Relaxed structures from a DFT study of the reaction As-As + H2O → As-OH + H-As of one molecule with one As-As bond in amorphous As2Se3

They can include metastable forms, forms that only their symmetry keeps from distorting, and reference structures, such as a clean host or a free molecule. Many lattices were held, and may come from another functional. Learned potentials proposed many of the starting structures, and made any amorphous part.

A cell of the film after the gas was taken out (42 As and 63 Se atoms), relaxed in r2SCAN+rVV10:
105
Lattice="14.4986 0.0658 0.3982 0.066 14.5726 -0.5141 0.3982 -0.5143 14.3585" pbc="T T T"
Se 4.498 5.576 0.097
As 11.895 3.523 0.322
As 1.016 13.925 0.41
Se 7.797 3.297 0.463
Se 8.598 13.663 0.454
Se 12.504 7.099 0.781
As 0.09 5.915 0.859
As 8.837 8.627 1.229
Se 0.389 11.702 1.245
Se 3.288 14.14 1.177
Se 2.739 3.352 1.446
Se 11.052 1.609 1.521
Se 13.846 3.689 1.716
Se 4.016 10.36 1.721
Se 10.144 10.546 1.725
As 4.981 4.163 1.952
As 7.091 12.921 2.17
As 8.997 2.447 2.436
As 3.507 8.111 2.544
As 9.812 4.81 2.749
Se 1.154 8.62 2.658
Se 6.879 8.505 2.783
Se 11.612 13.224 3.046
Se 5.975 0.472 3.113
Se 0.207 6.533 3.193
As 5.5 10.508 3.596
Se 10.281 7.894 3.704
As 13.894 12.629 3.676
As 2.239 -0.033 3.837
As 2.22 3.752 3.801
Se 7.671 5.232 3.761
Se 4.131 5.202 4.05
Se 8.3 13.131 4.258
Se 11.268 4.553 4.647
As 8.195 7.497 4.626
Se 3.664 13.018 4.583
Se 13.175 10.573 4.699
Se 3.369 1.841 4.838
Se 4.28 8.815 4.791
As 10.983 11.651 4.809
Se 13.656 1.706 4.974
As 11.247 2.192 5.1
As 1.764 11.756 5.394
As 6.57 0.166 5.529
Se 7.702 2.282 5.66
Se 7.659 10.425 6.396
Se 11.213 13.376 6.518
As 2.036 4.495 6.842
Se 2.463 6.841 6.829
Se 0.781 13.448 6.871
As 6.039 12.01 7.103
Se 2.955 10.768 7.246
As 13.833 2.231 7.316
Se 14.14 4.643 7.326
Se 10.995 6.861 7.291
Se 11.444 2.426 7.545
Se 14.122 8.839 7.637
Se 8.111 4.913 7.688
Se 7.612 13.773 7.818
Se 10.776 10.13 7.943
As 8.131 2.518 8.032
Se 3.841 -0.029 8.217
As 12.225 12.057 8.25
As 7.833 9 8.39
As 2.403 12.806 8.549
As 0.895 7.272 8.612
Se 5.432 8.748 8.774
As 12.098 8.345 8.866
As 10.11 5.365 8.95
Se 5.961 2.529 9.065
Se 2.708 4.122 9.166
As 5.564 11.038 9.439
As 5.771 0.204 9.69
Se 2.234 8.726 9.999
Se 11.267 13.353 10.047
As 0.783 3.142 10.132
Se 7.86 10.731 10.062
Se 9.198 7.016 10.537
Se 14.158 11.057 10.502
Se 1.622 0.93 10.772
Se 4.878 5.849 10.865
As 13.387 13.259 11.251
Se 8.807 3.746 11.506
As 2.846 6.957 11.567
As 4.108 13.638 11.571
Se 12.187 5.225 11.664
As 6.122 7.568 12.049
Se 8.302 0.267 12.083
Se 1.343 3.939 12.342
As 9.918 5.691 12.424
Se 11.959 8.856 12.516
Se 1.998 12.768 12.515
Se 5.926 12.511 12.706
As 13.415 6.952 12.814
As 13.923 10.303 12.796
Se 4.635 1.235 12.913
Se 13.086 1.563 12.875
Se 4.054 8.537 12.931
As 0.948 1.621 13.011
As 9.613 2.063 13.02
Se 12.895 12.386 13.467
As 6.656 0.143 13.889
Se 6.919 6.215 13.925
Se 7.951 9.497 13.937
As 9.829 11.002 13.951
